Relaxed point defects in CdSc2S4 (Fd-3m)

Each is one defect in a periodic cell, named by the atoms that it adds and removes. Nearby atoms may have rearranged, and its site needn't be the most stable one. Unless it was free, the lattice is the bulk crystal's, which may come from another functional.

One S vacancy (Cd10S39Sc20), relaxed in r2SCAN:
69
Lattice="10.7731 0 0 5.3866 -5.3866 10.7731 -10.7731 -5.3866 -16.1597" pbc="T T T"
S -5.261 -5.282 -13.578
Sc -2.612 -5.42 -13.492
S -0.06 -5.462 -13.389
Cd -6.714 -6.754 -12.126
S -0.119 -7.993 -10.902
S -2.595 -5.512 -10.906
Sc -0.019 -5.42 -10.844
S 2.579 -5.284 -10.681
Cd -4.082 -4.062 -9.476
S -2.797 -8.187 -8.197
S 0.097 -5.294 -8.223
S 2.567 -2.817 -8.165
Sc 2.67 -5.429 -8.078
Sc -0.04 -2.719 -8.085
Sc -5.371 -8.09 -8.013
S 2.807 -7.996 -7.973
S -5.517 -5.503 -7.985
Cd -1.33 -6.746 -6.738
S 2.781 -5.515 -5.5
S -0.14 -2.6 -5.512
Sc 2.779 -8.109 -5.4
S 5.33 -7.993 -5.448
Sc 5.362 -5.45 -5.41
Sc -2.73 -2.694 -5.428
S 2.553 -10.677 -5.288
S 0.128 -8.199 -5.276
S -2.814 -5.295 -5.281
S 5.472 -2.832 -5.292
Cd 1.307 -4.064 -4.042
Cd -3.344 -8.744 -3.357
S 2.623 -8.197 -2.801
S 5.495 -5.29 -2.814
S 7.951 -2.771 -2.821
Sc 0.135 -8.13 -2.74
Sc 8.042 -5.26 -2.736
Sc 5.335 -2.69 -2.712
S -0.187 -5.574 -2.629
S 2.763 -2.589 -2.585
Cd 4.039 -6.704 -1.317
Cd 9.439 -1.317 -1.325
S -0.185 -8.009 -0.188
S 8.142 -5.574 -0.189
S 5.259 -2.603 -0.127
S 2.779 -0.061 -0.055
Sc -0.03 -5.407 -0.026
Sc 2.673 -2.617 0.004
Sc 5.329 -0.017 -0.007
S 5.497 -8.206 0.088
Sc 8.043 -8.125 0.117
S 2.543 -5.262 0.084
S 0.084 -2.837 0.085
Cd 6.726 -4.07 1.314
S 10.856 -5.274 2.546
S 2.581 -2.813 2.582
Sc 2.668 -5.387 2.663
Sc 10.773 -2.636 2.674
S 2.769 -7.986 2.765
S 5.261 -5.519 2.783
S 8.185 -2.607 2.778
Cd 9.433 -6.703 4.056
S 2.786 -5.51 5.25
Sc 5.381 -5.39 5.378
Sc 8.065 -2.716 5.377
S 7.955 -5.29 5.52
S 5.489 -2.815 5.518
Cd 12.11 -4.056 6.723
S 5.484 -5.283 7.955
S 10.647 -5.507 8.18
Sc 8.062 -5.377 8.156
